Relaxed surfaces of Nb4AlC3 (P63/mmc)

Miller indices refer to the conventional cell with roughly a = 3.2 Å, c = 24.4 Å. A slab's termination, or an adsorbate's site, needn't be the most stable one. Unless it was free, the lattice is the bulk crystal's, which may come from another functional.

A (0001) slab with Al beyond the crystal's formula (Al3C6Nb8), relaxed in r2SCAN:
17
Lattice="3.1422 0 0 -1.5711 2.7213 0 0 0 39.0578" pbc="T T F"
Al 0 1.814 7.402
Nb 0 0 9.646
C 1.571 0.907 10.829
Nb 0 1.814 12.12
C 0 0 13.459
Nb 1.571 0.907 14.8
C 0 1.814 16.089
Nb 0 0 17.273
Al 1.571 0.907 19.529
Nb 0 0 21.785
C 0 1.814 22.968
Nb 1.571 0.907 24.257
C 0 0 25.598
Nb 0 1.814 26.938
C 1.571 0.907 28.229
Nb 0 0 29.412
Al 0 1.814 31.656

A (0001) slab with AlC2Nb4 beyond the crystal's formula (Al3C8Nb12), relaxed in r2SCAN:
23
Lattice="3.1422 0 0 -1.5711 2.7213 0 0 0 48.5188" pbc="T T F"
Nb 1.571 0.907 7.48
C 0 1.814 8.633
Nb 0 0 9.882
Al 1.571 0.907 12.127
Nb 0 0 14.379
C 0 1.814 15.56
Nb 1.571 0.907 16.85
C 0 0 18.19
Nb 0 1.814 19.528
C 1.571 0.907 20.819
Nb 0 0 22.003
Al 0 1.814 24.259
Nb 0 0 26.516
C 1.571 0.907 27.7
Nb 0 1.814 28.991
C 0 0 30.328
Nb 1.571 0.907 31.669
C 0 1.814 32.959
Nb 0 0 34.14
Al 1.571 0.907 36.392
Nb 0 0 38.637
C 0 1.814 39.886
Nb 1.571 0.907 41.039

A (0001) slab with CNb2 beyond the crystal's formula (Al2C7Nb10), relaxed in r2SCAN:
19
Lattice="3.1422 0 0 -1.5711 2.7213 0 0 0 41.7356" pbc="T T F"
Nb 1.571 0.907 7.576
C 0 0 8.698
Nb 0 1.814 10.046
C 1.571 0.907 11.374
Nb 0 0 12.582
Al 0 1.814 14.797
Nb 0 0 17.056
C 1.571 0.907 18.238
Nb 0 1.814 19.528
C 0 0 20.868
Nb 1.571 0.907 22.207
C 0 1.814 23.498
Nb 0 0 24.679
Al 1.571 0.907 26.938
Nb 0 0 29.153
C 0 1.814 30.362
Nb 1.571 0.907 31.69
C 0 0 33.037
Nb 0 1.814 34.16
